Relaxed point defects in Ba2LuInTe5 (Cmc21)

Each is one defect in a periodic cell, named by the atoms that it adds and removes. Nearby atoms may have rearranged, and its site needn't be the most stable one. Unless it was free, the lattice is the bulk crystal's, which may come from another functional.

One Te vacancy (Ba12In6Lu6Te29, charge +2), relaxed in r2SCAN+rVV10:
53
Lattice="-6.7663 -10.0769 0 6.7663 -10.0769 0 0 0 14.1695" pbc="T T T"
Ba 0.001 -17.721 0.03
Ba -2.224 -7.685 0.009
Ba 2.23 -7.689 0.007
Te 0.006 -14.253 0.354
Te -2.228 -4.214 0.353
Te 2.237 -4.216 0.351
Te 0.012 -1.045 1.823
Te -2.243 -11.096 1.855
Te 2.268 -11.097 1.856
Lu -2.261 -14.303 2.333
Lu 2.271 -14.299 2.337
Lu 0.005 -4.232 2.342
Te 0.001 -7.166 2.603
Te -4.484 -7.145 2.562
Te 4.482 -7.148 2.561
In -4.523 -11.171 3.503
In 0.009 -11.18 3.517
In 4.543 -11.174 3.504
Te 0.004 -13.919 4.438
Te -2.244 -3.84 4.462
Te 2.258 -3.839 4.458
Ba 0.001 -17.47 5.127
Ba -2.267 -7.404 5.234
Ba 2.27 -7.402 5.234
Te -4.547 -9.964 5.952
Te 0.005 -9.99 5.986
Te 4.558 -9.962 5.951
Ba -2.315 -12.445 6.887
Ba 2.331 -12.442 6.885
Ba 0.008 -2.438 7.086
Te -2.157 -15.885 7.477
Te 2.162 -15.882 7.47
Te 0.002 -5.88 7.47
Te -2.261 -9.022 8.891
Te 2.27 -9.026 8.895
Te 0.004 -19.391 9.015
Lu 0.006 -16.492 9.382
Lu -2.282 -5.826 9.418
Lu 2.285 -5.824 9.419
Te -4.362 -12.962 9.648
Te 4.381 -12.965 9.643
In 0.003 -8.815 10.548
In -4.44 -8.988 10.645
In 4.446 -8.985 10.649
Te -2.182 -16.283 11.514
Te 2.187 -16.284 11.517
Te 0.003 -6.166 11.562
Ba 0.007 -2.622 12.253
Ba -2.323 -12.726 12.461
Ba 2.339 -12.73 12.46
Te 0.002 -10.218 12.888
Te -4.525 -10.146 13.095
Te 4.53 -10.149 13.097

One Te vacancy (Ba12In6Lu6Te29, charge -2), loosely relaxed in r2SCAN+rVV10:
53
Lattice="-6.7663 -10.0769 0 6.7663 -10.0769 0 0 0 14.1695" pbc="T T T"
Ba 2.276 -7.531 0.013
Ba 0.038 -17.732 0.068
Ba -2.206 -7.599 0.067
Te 0.111 -14.227 0.424
Te -2.316 -4.08 0.447
Te 2.306 -4.13 0.411
Te -1.976 -11.124 1.946
Te 0.204 -0.956 1.896
Lu -2.171 -14.196 2.434
Lu 0.003 -4.034 2.412
Lu 2.244 -14.3 2.544
Te -4.474 -7.141 2.625
Te 4.511 -7.103 2.574
Te 0.055 -7.015 2.586
In 4.058 -10.824 2.94
In 0.705 -11.346 3.39
In -4.3 -11.157 3.476
Te 2.276 -3.807 4.518
Te -2.263 -3.692 4.465
Te -0.051 -14.083 4.626
Ba -0.02 -17.581 5.242
Ba -2.179 -7.339 5.226
Ba 2.276 -7.441 5.272
Te 4.489 -10.012 5.818
Te -0.004 -9.999 5.884
Te -4.418 -9.937 5.951
Ba 2.282 -12.407 7.028
Ba 0.007 -2.27 7.019
Ba -2.202 -12.432 7.051
Te -2.234 -15.922 7.498
Te 2.29 -15.933 7.474
Te 0.047 -5.771 7.466
Te -2.156 -8.971 8.938
Te 0.048 -19.055 8.999
Te 2.312 -8.98 8.952
Lu 0.035 -15.884 9.448
Lu -2.225 -5.779 9.433
Lu 2.292 -5.769 9.462
Te -4.471 -12.917 9.718
Te 0.021 -12.947 9.695
Te 4.564 -12.916 9.683
In -4.409 -8.895 10.615
In 0.082 -8.898 10.643
In 4.537 -8.952 10.684
Te -2.207 -16.249 11.593
Te 2.295 -16.233 11.585
Te 0.013 -6.147 11.581
Ba 2.292 -12.696 12.289
Ba -2.208 -12.663 12.424
Ba 0.034 -2.556 12.432
Te -4.453 -10.077 13.071
Te 0.075 -10.093 13.111
Te 4.463 -10.115 13.185

One Te vacancy (Ba12In6Lu6Te29, charge -1, atomic moments summing to 0.6 μB), loosely relaxed in r2SCAN+rVV10:
53
Lattice="-6.7663 -10.0769 0 6.7663 -10.0769 0 0 0 14.1695" pbc="T T T"
Ba 0.032 -17.71 0.037
Ba -2.194 -7.608 0.039
Te 0.123 -14.204 0.419
Te -2.294 -4.088 0.438
Te 2.302 -4.104 0.411
Te -2.102 -11.083 1.928
Te 0.003 -0.963 1.933
Lu -2.174 -14.197 2.406
Lu 0.009 -4.078 2.409
Lu 2.287 -14.367 2.493
Te -4.464 -7.185 2.606
Te 4.524 -7.094 2.577
Te 0.064 -7.043 2.577
In 0.582 -11.196 3.283
In 4.054 -11.048 3.256
In -4.433 -11.144 3.493
Te -2.243 -3.78 4.507
Te 2.297 -3.797 4.506
Te 0.049 -13.931 4.55
Ba 0.009 -17.505 5.235
Ba -2.17 -7.393 5.232
Ba 2.295 -7.411 5.259
Te 0.062 -10.002 5.849
Te 4.54 -9.99 5.895
Te -4.447 -9.932 5.963
Ba -2.186 -12.404 7.047
Ba 2.299 -12.42 7.076
Ba 0.036 -2.316 7.051
Te -2.217 -15.891 7.463
Te 2.3 -15.938 7.467
Te 0.048 -5.804 7.47
Te 0.028 -19.07 8.987
Te -2.172 -8.98 8.981
Te 2.3 -8.972 8.958
Lu 0.043 -15.881 9.433
Lu -2.223 -5.795 9.441
Lu 2.305 -5.76 9.446
Te -4.456 -12.911 9.705
Te 0.031 -12.945 9.688
Te 4.578 -12.936 9.685
In -4.452 -8.907 10.627
In 0.081 -8.899 10.674
In 4.527 -8.912 10.666
Te -2.195 -16.231 11.58
Te 2.29 -16.241 11.583
Te 0.032 -6.142 11.577
Ba 2.306 -12.695 12.277
Ba -2.198 -12.651 12.4
Ba 0.041 -2.559 12.398
Te -4.456 -10.082 13.087
Te 0.108 -10.101 13.139
Te 4.488 -10.104 13.137
Ba 2.297 -7.509 14.161

One Ba vacancy (Ba11In6Lu6Te30, charge -2), relaxed in r2SCAN+rVV10:
53
Lattice="-6.7663 -10.0769 0 6.7663 -10.0769 0 0 0 14.1695" pbc="T T T"
Ba -0.004 -17.747 0.015
Ba -2.26 -7.655 0.003
Ba 2.258 -7.657 0.004
Te 0.003 -14.263 0.331
Te -2.243 -4.178 0.331
Te 2.25 -4.185 0.333
Te -2.25 -11.109 1.88
Te 2.263 -11.106 1.881
Te 0.007 -1.048 1.877
Lu -2.243 -14.345 2.337
Lu 2.254 -14.34 2.336
Lu 0.003 -4.222 2.331
Te -4.534 -7.159 2.52
Te 4.528 -7.165 2.524
Te -0.003 -7.148 2.582
In 0.005 -11.314 3.567
In -4.511 -11.152 3.567
In 4.52 -11.15 3.568
Te -2.251 -3.86 4.44
Te 2.26 -3.861 4.44
Te 0.004 -14.006 4.468
Ba -2.379 -7.43 5.187
Ba 2.373 -7.431 5.186
Te 0.001 -9.953 5.941
Te -4.551 -9.989 6.008
Te 4.549 -9.99 6.009
Ba 0.002 -2.409 7.049
Ba -2.254 -12.49 7.05
Ba 2.257 -12.488 7.054
Te -2.26 -15.963 7.446
Te 2.26 -15.961 7.447
Te 0.001 -5.901 7.424
Te -0.001 -19.089 8.916
Te -2.257 -9.042 8.954
Te 2.255 -9.044 8.955
Lu 0 -15.935 9.35
Lu -2.274 -5.843 9.392
Lu 2.276 -5.844 9.392
Te -4.515 -12.984 9.661
Te 0.003 -12.987 9.662
Te 4.523 -12.983 9.662
In -4.537 -8.939 10.606
In -0.003 -8.939 10.619
In 4.533 -8.937 10.607
Te 0 -6.21 11.546
Te -2.248 -16.289 11.558
Te 2.247 -16.29 11.556
Ba -2.255 -12.728 12.304
Ba 2.262 -12.726 12.302
Ba 0.005 -2.63 12.305
Te -4.505 -10.165 13.047
Te 4.501 -10.166 13.047
Te -0.002 -10.172 13.056

One Lu vacancy (Ba12In6Lu5Te30, charge -3), loosely relaxed in r2SCAN+rVV10:
53
Lattice="-6.7663 -10.0769 0 6.7663 -10.0769 0 0 0 14.1695" pbc="T T T"
Te 0.005 -14.28 0.389
Te -2.257 -4.178 0.392
Te 2.262 -4.174 0.393
Te -2.243 -11.116 1.821
Te 2.262 -11.119 1.821
Te 0.01 -1.025 1.769
Lu 0.003 -4.226 2.339
Lu -2.254 -14.328 2.356
Lu 2.263 -14.33 2.358
Te -4.537 -7.164 2.607
Te 4.535 -7.163 2.605
Te -0.005 -7.146 2.571
In -4.528 -11.189 3.467
In 0.006 -11.179 3.502
In 4.542 -11.189 3.468
Te 2.243 -3.829 4.45
Te 0.004 -13.913 4.467
Te -2.235 -3.828 4.452
Ba -2.258 -7.391 5.291
Ba 2.253 -7.39 5.287
Ba 0.001 -17.383 5.531
Te -4.498 -10.002 5.911
Te 4.506 -10 5.911
Te 0.002 -10.011 5.96
Ba -2.275 -12.546 7.086
Ba 2.286 -12.54 7.084
Ba 0.006 -2.381 7.135
Te 0.001 -5.808 7.441
Te -2.385 -15.946 7.488
Te 2.385 -15.944 7.499
Te 0.002 -19.26 8.879
Te 2.267 -8.955 8.925
Te -2.259 -8.947 8.92
Lu -2.202 -5.852 9.506
Lu 2.207 -5.854 9.501
Te -4.477 -12.966 9.672
Te 4.491 -12.963 9.672
Te 0.008 -12.804 9.659
In 0 -10.022 10.23
In 4.585 -8.75 10.547
In -4.582 -8.741 10.541
Te 0.004 -6.176 11.577
Te -2.364 -16.264 11.678
Te 2.369 -16.262 11.685
Ba -2.256 -12.756 12.323
Ba 2.268 -12.752 12.325
Ba 0.006 -2.687 12.262
Te -4.512 -10.152 12.937
Te 4.512 -10.154 12.946
Te 0.001 -10.148 12.996
Ba 0.001 -17.734 14.095
Ba -2.246 -7.662 14.075
Ba 2.246 -7.659 14.076

One Lu vacancy (Ba12In6Lu5Te30, charge -2, atomic moments summing to 0.6 μB), relaxed in r2SCAN+rVV10:
53
Lattice="-6.7663 -10.0769 0 6.7663 -10.0769 0 0 0 14.1695" pbc="T T T"
Te 0.001 -14.268 0.385
Te -2.259 -4.172 0.396
Te 2.261 -4.171 0.397
Te -2.24 -11.131 1.824
Te 2.258 -11.132 1.822
Te 0.004 -1.056 1.786
Lu 0.002 -4.238 2.34
Lu -2.253 -14.33 2.358
Lu 2.255 -14.331 2.356
Te -4.541 -7.17 2.602
Te -0.003 -7.161 2.562
Te 4.541 -7.168 2.604
In -4.524 -11.195 3.472
In 0.006 -11.182 3.507
In 4.53 -11.195 3.476
Te 0.002 -13.923 4.482
Te -2.255 -3.85 4.469
Te 2.238 -3.84 4.458
Ba -2.251 -7.421 5.256
Ba 2.25 -7.405 5.262
Ba -0.011 -17.398 5.453
Te -4.504 -10.003 5.915
Te 4.506 -10 5.914
Te -0.005 -10.007 5.964
Ba -2.277 -12.539 7.082
Ba 2.27 -12.492 7.088
Ba 0.005 -2.377 7.13
Te -0.001 -5.823 7.434
Te -2.373 -15.976 7.482
Te 2.384 -15.951 7.499
Te 0.018 -19.236 8.884
Te -2.258 -8.937 8.927
Te 2.288 -8.948 8.922
Lu 2.211 -5.853 9.51
Lu -2.177 -5.846 9.53
Te -4.486 -12.96 9.667
Te 4.486 -12.954 9.666
Te 0.005 -12.79 9.658
In 0.009 -10.01 10.228
In -4.571 -8.762 10.568
In 4.592 -8.739 10.562
Te 2.362 -16.249 11.63
Te 0.015 -6.176 11.572
Te -2.358 -16.248 11.666
Ba -2.258 -12.751 12.328
Ba 2.266 -12.741 12.335
Ba 0.004 -2.686 12.27
Te -4.516 -10.151 12.968
Te 4.518 -10.15 12.953
Te -0.002 -10.123 12.993
Ba -0.005 -17.725 14.106
Ba 2.258 -7.652 14.084
Ba -2.253 -7.647 14.078

One In vacancy (Ba12In5Lu6Te30, charge -3), relaxed in r2SCAN+rVV10:
53
Lattice="-6.7663 -10.0769 0 6.7663 -10.0769 0 0 0 14.1695" pbc="T T T"
Ba -0.004 -17.743 0.033
Ba 2.255 -7.755 0.078
Ba -2.263 -7.75 0.078
Te 0.002 -14.29 0.337
Te -2.257 -4.258 0.354
Te 2.256 -4.264 0.352
Te 0.006 -1.034 1.816
Te -2.152 -11.123 1.964
Te 2.157 -11.106 1.988
Lu 0.003 -4.204 2.318
Lu -2.175 -14.145 2.421
Lu 2.178 -14.135 2.422
Te -4.504 -7.085 2.576
Te -0.004 -7.126 2.584
Te 4.495 -7.093 2.573
In -4.449 -11.221 3.417
In 4.461 -11.216 3.422
Te 0.001 -13.97 4.502
Te -2.222 -3.861 4.465
Te 2.228 -3.865 4.467
Ba -0.002 -17.422 5.172
Ba -2.214 -7.566 5.212
Ba 2.211 -7.564 5.21
Te -4.578 -10.015 5.893
Te 4.579 -10.012 5.899
Te 0.005 -10.014 6.028
Ba -2.197 -12.443 6.958
Ba 2.202 -12.447 6.958
Ba 0.003 -2.402 7.079
Te -2.276 -15.959 7.444
Te 2.276 -15.962 7.445
Te 0.002 -5.85 7.435
Te 0.001 -19.075 8.923
Te -2.26 -9.08 8.858
Te 2.26 -9.08 8.861
Lu 0 -15.921 9.424
Lu -2.257 -5.866 9.411
Lu 2.26 -5.867 9.414
Te -4.488 -13.011 9.661
Te 0.003 -12.999 9.682
Te 4.498 -13.01 9.659
In -0.002 -9.004 10.521
In -4.489 -8.915 10.571
In 4.487 -8.916 10.571
Te 0 -6.286 11.531
Te -2.253 -16.273 11.564
Te 2.259 -16.271 11.565
Ba 0.001 -2.68 12.331
Ba -2.275 -12.714 12.394
Ba 2.274 -12.714 12.391
Te -0.008 -10.165 12.999
Te 4.526 -10.15 13.012
Te -4.539 -10.147 13.012

One In vacancy (Ba12In5Lu6Te30, charge -2, atomic moments summing to 0.6 μB), loosely relaxed in r2SCAN+rVV10:
53
Lattice="-6.7663 -10.0769 0 6.7663 -10.0769 0 0 0 14.1695" pbc="T T T"
Ba -0.002 -17.744 0.043
Ba -2.264 -7.759 0.091
Ba 2.257 -7.753 0.088
Te 0.001 -14.292 0.329
Te -2.259 -4.271 0.361
Te 2.261 -4.266 0.36
Te 0.005 -1.047 1.808
Te -2.155 -11.101 1.967
Te 2.165 -11.101 1.968
Lu 0.002 -4.216 2.328
Lu -2.187 -14.128 2.404
Lu 2.187 -14.125 2.405
Te -4.528 -7.067 2.58
Te -0.006 -7.144 2.601
Te 4.52 -7.068 2.579
In -4.454 -11.216 3.416
In 4.463 -11.215 3.418
Te 0.001 -13.856 4.531
Te -2.229 -3.863 4.467
Te 2.235 -3.864 4.468
Ba -0.001 -17.405 5.187
Ba -2.264 -7.505 5.174
Ba 2.26 -7.504 5.173
Te 0.003 -10.086 5.929
Te -4.561 -10.009 5.893
Te 4.563 -10.008 5.894
Ba -2.26 -12.498 7
Ba 2.268 -12.502 6.998
Ba 0.001 -2.414 7.053
Te 2.281 -15.971 7.449
Te -0.001 -5.907 7.415
Te -2.278 -15.966 7.452
Te -0.001 -19.08 8.872
Te -2.26 -9.048 8.895
Te 2.255 -9.048 8.891
Lu 0.003 -15.914 9.414
Lu -2.244 -5.845 9.417
Lu 2.245 -5.843 9.416
Te -4.508 -12.998 9.669
Te 0.006 -12.991 9.672
Te 4.52 -12.999 9.671
In -4.531 -8.951 10.572
In -0.002 -8.991 10.57
In 4.526 -8.955 10.568
Te -2.262 -16.311 11.535
Te 2.262 -16.312 11.542
Te -0.001 -6.268 11.539
Ba 0.002 -2.69 12.349
Ba -2.27 -12.72 12.391
Ba 2.274 -12.722 12.393
Te -4.533 -10.159 13.012
Te -0.004 -10.172 13.027
Te 4.523 -10.157 13.011

One interstitial Ba atom (Ba13In6Lu6Te30, charge +2), loosely relaxed in r2SCAN+rVV10:
55
Lattice="-6.7663 -10.0769 0 6.7663 -10.0769 0 0 0 14.1695" pbc="T T T"
Te -0.026 -14.106 0.345
Te -2.228 -3.996 0.347
Te 2.277 -3.93 0.398
Ba -4.379 -10.475 0.875
Te 2.268 -11.096 1.909
Lu 2.26 -14.354 2.266
Te -4.503 -7.274 2.333
Lu -2.19 -14.313 2.402
Te -0.044 -7.142 2.438
Lu -0.04 -4.219 2.382
Te 4.539 -7.157 2.456
Te -0.139 -1.042 2.542
Te -2.037 -11.187 2.704
In 0.42 -11.431 3.927
In 4.198 -11.409 3.854
In -4.535 -11.47 4.149
Te 0.136 -14.195 4.515
Te -2.345 -4.084 4.498
Te 2.245 -4.116 4.516
Ba -0.019 -17.742 5.088
Ba -2.238 -7.669 5.091
Ba 2.242 -7.579 5.077
Te 0.105 -10.059 6.226
Te 4.411 -10.06 6.176
Te -4.522 -9.995 6.367
Ba -2.211 -12.594 7.041
Ba -0.053 -2.512 7.072
Ba 2.267 -12.674 7.155
Te -2.279 -16.046 7.28
Te 0.012 -5.967 7.295
Te 2.256 -16.204 7.423
Te -0.244 -19.104 8.83
Te -2.023 -9.045 8.852
Te 2.254 -9.198 9.175
Lu -0.119 -15.96 9.304
Lu 2.26 -5.96 9.261
Lu -2.156 -5.885 9.31
Te -4.514 -13.126 9.513
Te -0.001 -13.038 9.603
Te 4.507 -13.042 9.626
In -4.517 -8.399 9.871
In -0.011 -8.973 10.791
In 4.515 -8.959 10.779
Te 2.238 -16.093 11.434
Te -2.319 -16.229 11.473
Te 0.065 -6.159 11.459
Ba -2.262 -12.731 12.064
Te -4.592 -9.987 12.083
Ba -0.01 -2.66 12.102
Ba 2.235 -12.556 12.237
Te 4.608 -10.141 13.244
Te -0.184 -10.14 13.266
Ba -2.22 -7.33 13.827
Ba -0.055 -17.475 13.854
Ba 2.249 -7.57 14.089

One interstitial Ba atom (Ba13In6Lu6Te30, charge +1, atomic moments summing to 0.6 μB), loosely relaxed in r2SCAN+rVV10:
55
Lattice="-6.7663 -10.0769 0 6.7663 -10.0769 0 0 0 14.1695" pbc="T T T"
Te -0.037 -14.132 0.332
Te -2.228 -4.038 0.316
Te 2.282 -3.924 0.402
Ba -4.353 -10.533 0.955
Te 2.253 -11.092 1.851
Lu 2.262 -14.353 2.243
Te -4.499 -7.277 2.334
Lu -2.191 -14.237 2.441
Te -0.044 -7.099 2.443
Lu -0.049 -4.161 2.401
Te 4.538 -7.095 2.469
Te -0.278 -0.993 2.485
Te -1.957 -11.136 2.81
In 4.137 -11.418 3.81
In 0.49 -11.444 3.912
In -4.597 -11.365 4.092
Te 0.162 -14.208 4.51
Te -2.362 -4.09 4.492
Te 2.227 -4.063 4.527
Ba -0.012 -17.791 5.068
Ba -2.233 -7.735 5.073
Ba 2.248 -7.541 5.063
Te 4.394 -10.074 6.144
Te 0.163 -10.067 6.226
Te -4.524 -10.008 6.431
Ba -2.207 -12.585 6.982
Ba -0.054 -2.515 7.05
Ba 2.282 -12.679 7.157
Te -2.271 -16.044 7.283
Te 0.006 -5.978 7.296
Te 2.258 -16.201 7.427
Te -0.276 -19.132 8.84
Te -2.012 -9.065 8.851
Te 2.25 -9.181 9.156
Lu -0.11 -15.979 9.31
Lu 2.262 -5.951 9.264
Lu -2.159 -5.898 9.312
Te -4.508 -13.116 9.508
Te -0.005 -13.053 9.593
Te 4.518 -13.055 9.637
In -4.528 -8.471 9.85
In 0 -8.971 10.785
In 4.49 -8.955 10.784
Te 2.243 -16.13 11.414
Te -2.319 -16.225 11.483
Te 0.069 -6.155 11.466
Ba -2.259 -12.727 12.067
Te -4.566 -9.966 12.142
Ba 0.004 -2.646 12.116
Ba 2.236 -12.592 12.243
Te 4.595 -10.15 13.24
Te -0.155 -10.146 13.258
Ba -2.219 -7.363 13.839
Ba -0.058 -17.504 13.886
Ba 2.254 -7.549 14.128

One interstitial Lu atom (Ba12In6Lu7Te30, charge +3), loosely relaxed in r2SCAN+rVV10:
55
Lattice="-6.7663 -10.0769 0 6.7663 -10.0769 0 0 0 14.1695" pbc="T T T"
Te -0.02 -14.204 0.319
Te 2.259 -4.247 0.262
Te -2.228 -4.121 0.317
Lu -4.507 -11.593 0.853
Te 2.26 -11.119 1.793
Te -2.178 -10.778 2.175
Te -0.061 -0.698 2.181
Lu 2.265 -14.355 2.266
Lu -2.128 -14.357 2.373
Lu -0.12 -4.267 2.373
Te -4.513 -7.198 2.52
Te 0.02 -7.132 2.531
Te 4.486 -7.144 2.534
In 0.235 -11.28 3.68
In 4.279 -11.274 3.679
In -4.508 -11.027 3.935
Te 2.262 -3.77 4.329
Te 0.047 -13.992 4.453
Te -2.288 -3.907 4.461
Ba -0.012 -17.547 5.197
Ba -2.247 -7.466 5.197
Ba 2.252 -7.407 5.205
Te 0.036 -9.989 6.032
Te 4.477 -9.987 6.032
Te -4.512 -9.898 6.319
Ba 2.261 -12.552 7.078
Ba -2.227 -12.53 7.061
Ba -0.022 -2.453 7.061
Te -2.268 -15.982 7.397
Te 2.255 -16.035 7.448
Te 0.012 -5.905 7.399
Te -0.123 -19.179 8.927
Te -2.131 -9.098 8.929
Te 2.257 -9.124 9.02
Lu -0.043 -15.976 9.379
Lu -2.215 -5.897 9.381
Lu 2.256 -5.924 9.39
Te -4.508 -13.058 9.568
Te 0.052 -13.046 9.578
Te 4.47 -13.045 9.58
In -4.511 -8.714 10.263
In 0.03 -8.979 10.705
In 4.479 -8.981 10.706
Te -2.269 -16.315 11.555
Te 2.255 -16.291 11.552
Te 0.012 -6.239 11.556
Ba -2.167 -12.807 12.033
Ba -0.082 -2.73 12.034
Ba 2.258 -12.681 12.231
Te -4.511 -10.114 12.703
Te -0.084 -10.232 13.125
Te 4.591 -10.232 13.127
Ba -0.02 -17.682 14.099
Ba 2.254 -7.787 14.114
Ba -2.239 -7.6 14.099

One interstitial Lu atom (Ba12In6Lu7Te30, charge +2, atomic moments summing to 0.6 μB), loosely relaxed in r2SCAN+rVV10:
55
Lattice="-6.7663 -10.0769 0 6.7663 -10.0769 0 0 0 14.1695" pbc="T T T"
Te 2.253 -4.408 0.183
Te 0.041 -14.321 0.301
Te -2.286 -4.247 0.297
Lu -4.509 -11.938 1.352
Te 2.26 -11.176 1.835
Te -1.902 -10.912 1.847
Te -0.332 -0.802 1.865
Lu -2.082 -14.419 2.343
Lu 2.264 -14.312 2.302
Lu -0.166 -4.347 2.344
Te -4.514 -7.233 2.596
Te -0.017 -7.206 2.577
Te 4.519 -7.199 2.575
In 0.165 -11.274 3.648
In 4.354 -11.269 3.646
In -4.507 -10.105 3.573
Te 2.257 -3.485 4.034
Te 0.038 -13.998 4.476
Te -2.284 -3.917 4.478
Ba 2.254 -7.307 5.204
Ba -0.039 -17.487 5.328
Ba -2.223 -7.402 5.331
Te 0.046 -9.971 6.004
Te 4.463 -9.972 6.007
Te -4.503 -9.887 6.255
Ba -2.247 -12.479 7.024
Ba 0.001 -2.401 7.018
Ba 2.257 -12.513 7.109
Te -2.275 -15.916 7.437
Te 0.022 -5.842 7.438
Te 2.255 -15.963 7.487
Te -2.205 -9.096 8.948
Te 2.259 -9.011 8.882
Te -0.053 -19.173 8.961
Lu -0.024 -15.964 9.424
Lu -2.23 -5.886 9.425
Lu 2.256 -5.852 9.434
Te -4.504 -12.981 9.597
Te 0.013 -13.033 9.61
Te 4.507 -13.032 9.603
In -4.508 -8.957 10.516
In 0.061 -8.963 10.59
In 4.447 -8.972 10.602
Te 2.257 -16.389 11.569
Te -2.269 -16.331 11.564
Te 0.016 -6.252 11.566
Ba -2.194 -12.798 12.145
Ba -0.056 -2.719 12.137
Ba 2.26 -12.756 12.224
Te -4.517 -10.249 13.032
Te -0.011 -10.231 12.987
Te 4.519 -10.236 13.002
Ba -0.036 -17.785 14.105
Ba -2.226 -7.712 14.109
Ba 2.254 -7.862 14.167

One interstitial In atom (Ba12In7Lu6Te30, charge +3), relaxed in r2SCAN+rVV10:
55
Lattice="-6.7663 -10.0769 0 6.7663 -10.0769 0 0 0 14.1695" pbc="T T T"
Te -0.036 -14.145 0.377
Te -2.253 -4.201 0.387
Te 2.296 -4.063 0.387
Te 2.22 -11.224 1.818
Te 0.045 -1.146 1.821
Te -2.248 -11.003 1.945
Lu 2.332 -14.354 2.416
Te 4.506 -7.058 2.393
Lu -0.072 -4.273 2.421
Lu -2.247 -13.982 2.635
Te -4.525 -7.186 2.591
Te 0.009 -7.184 2.589
In 4.512 -11.284 3.457
In -4.537 -11.127 3.586
In 0.034 -11.126 3.587
Te 0.047 -13.913 4.528
Te -2.255 -3.893 4.508
Te 2.224 -3.836 4.532
Ba -2.258 -7.497 5.224
Ba 0.016 -17.45 5.258
Ba 2.234 -7.373 5.255
Te 4.509 -9.914 5.809
Te -4.542 -9.965 6.03
Te 0.032 -9.965 6.03
Ba -2.251 -12.48 7.114
Ba 2.31 -12.416 7.069
Ba -0.051 -2.338 7.069
Te 2.31 -15.928 7.407
Te -0.055 -5.852 7.405
Te -2.257 -15.982 7.577
Te 0.01 -19.093 8.925
Te -2.253 -9.024 8.92
Te 2.244 -9.009 8.924
Lu 0.16 -15.911 9.386
Lu -2.256 -5.851 9.445
Lu 2.092 -5.826 9.384
Te -4.586 -12.983 9.595
Te 0.087 -12.989 9.597
Te 4.517 -12.972 9.659
In 4.508 -9.184 10.541
In -4.498 -8.978 10.587
In -0.013 -8.978 10.589
Te -2.26 -16.335 11.383
Te 2.252 -16.32 11.592
Te 0.004 -6.245 11.592
Ba -2.251 -12.684 12.018
Ba 2.283 -12.745 12.256
Ba -0.019 -2.67 12.257
Te -4.412 -10.272 12.99
Te -0.1 -10.273 12.993
Te 4.51 -10.174 13.069
In -2.257 -15.726 14.096
Ba 0.235 -18.056 14.159
Ba 2.018 -7.981 14.16
Ba -2.258 -7.673 14.156

One interstitial In atom (Ba12In7Lu6Te30, charge +1), loosely relaxed in r2SCAN+rVV10:
55
Lattice="-6.7663 -10.0769 0 6.7663 -10.0769 0 0 0 14.1695" pbc="T T T"
Te -0.007 -14.25 0.338
Te 2.257 -4.374 0.275
Te -2.243 -4.159 0.341
In -4.521 -11.67 0.773
Te 2.246 -11.129 1.835
Te -2.065 -10.961 2.161
Te -0.193 -0.875 2.165
Lu 2.258 -14.341 2.323
Lu -2.164 -14.289 2.387
Lu -0.086 -4.208 2.389
Te -4.511 -7.201 2.548
Te 0.007 -7.121 2.561
Te 4.504 -7.125 2.56
In 0.233 -11.248 3.687
In 4.266 -11.241 3.68
In -4.506 -11.077 3.706
Te 2.259 -3.796 4.391
Te 0.047 -13.999 4.496
Te -2.297 -3.916 4.494
Ba -0.019 -17.553 5.207
Ba -2.236 -7.469 5.208
Ba 2.257 -7.398 5.21
Te 0.073 -9.982 6.069
Te 4.451 -9.986 6.069
Te -4.505 -9.939 6.145
Ba -2.231 -12.492 7.046
Ba -0.01 -2.415 7.042
Ba 2.26 -12.533 7.099
Te 2.257 -16.01 7.445
Te -2.269 -15.941 7.407
Te 0.02 -5.864 7.409
Te -0.122 -19.103 8.835
Te -2.139 -9.018 8.833
Te 2.254 -9.085 9.004
Lu -0.025 -15.942 9.393
Lu -2.225 -5.866 9.393
Lu 2.263 -5.897 9.402
Te -4.504 -13.032 9.589
Te 0.015 -13.009 9.621
Te 4.51 -13.011 9.619
In -4.514 -8.752 10.234
In -0.001 -8.959 10.645
In 4.505 -8.963 10.648
Te 2.256 -16.275 11.528
Te -2.251 -16.315 11.554
Te 0.006 -6.234 11.554
Ba -2.225 -12.793 12.149
Ba -0.015 -2.711 12.142
Ba 2.26 -12.711 12.268
Te -4.503 -10.052 12.659
Te -0.078 -10.221 13.062
Te 4.589 -10.226 13.066
Ba -0.001 -17.733 14.141
Ba -2.247 -7.643 14.141
Ba 2.257 -7.838 14.162

One interstitial In atom (Ba12In7Lu6Te30, charge +2, atomic moments summing to 0.6 μB), relaxed in r2SCAN+rVV10:
55
Lattice="-6.7663 -10.0769 0 6.7663 -10.0769 0 0 0 14.1695" pbc="T T T"
Ba 0.193 -18.094 0.153
Ba 2.059 -8.008 0.152
Te -0.045 -14.223 0.38
Te -2.25 -4.194 0.374
Te 2.305 -4.143 0.383
Te 2.232 -11.228 1.834
Te 0.032 -1.15 1.837
Te -2.248 -11.059 1.909
Lu 2.314 -14.354 2.397
Lu -0.048 -4.272 2.403
Lu -2.255 -14.097 2.612
Te -4.472 -7.185 2.626
Te -0.047 -7.182 2.623
Te 4.509 -7.073 2.629
In 4.512 -11.257 3.496
In 0.016 -11.152 3.567
In -4.517 -11.148 3.566
Te 0.057 -13.911 4.518
Te -2.254 -3.885 4.489
Te 2.208 -3.832 4.525
Ba 0.022 -17.471 5.271
Ba -2.258 -7.497 5.261
Ba 2.229 -7.393 5.268
Te 4.511 -9.942 5.876
Te -4.538 -9.984 6.012
Te 0.028 -9.982 6.01
Ba -2.252 -12.462 7.101
Ba 2.308 -12.428 7.078
Ba -0.05 -2.351 7.08
Te -2.255 -15.934 7.425
Te 2.328 -15.919 7.388
Te -0.072 -5.841 7.386
Te 0.002 -19.091 8.913
Te -2.253 -9.025 8.934
Te 2.255 -9.009 8.913
Lu 0.134 -15.876 9.313
Lu 2.121 -5.798 9.311
Lu -2.256 -5.849 9.453
Te -4.573 -12.956 9.596
Te 0.072 -12.958 9.598
Te 4.513 -12.989 9.673
In -4.519 -8.951 10.585
In 4.511 -8.978 10.571
In 0.01 -8.95 10.587
Te -2.257 -16.186 11.169
Te 2.216 -16.312 11.571
Te 0.04 -6.233 11.572
Ba -2.253 -12.678 12.076
Ba 2.273 -12.739 12.264
Ba -0.011 -2.661 12.262
Te -4.432 -10.247 12.989
Te -0.08 -10.247 12.992
Te 4.507 -10.142 13.031
In -2.253 -15.918 14.022
Ba -2.259 -7.66 14.13
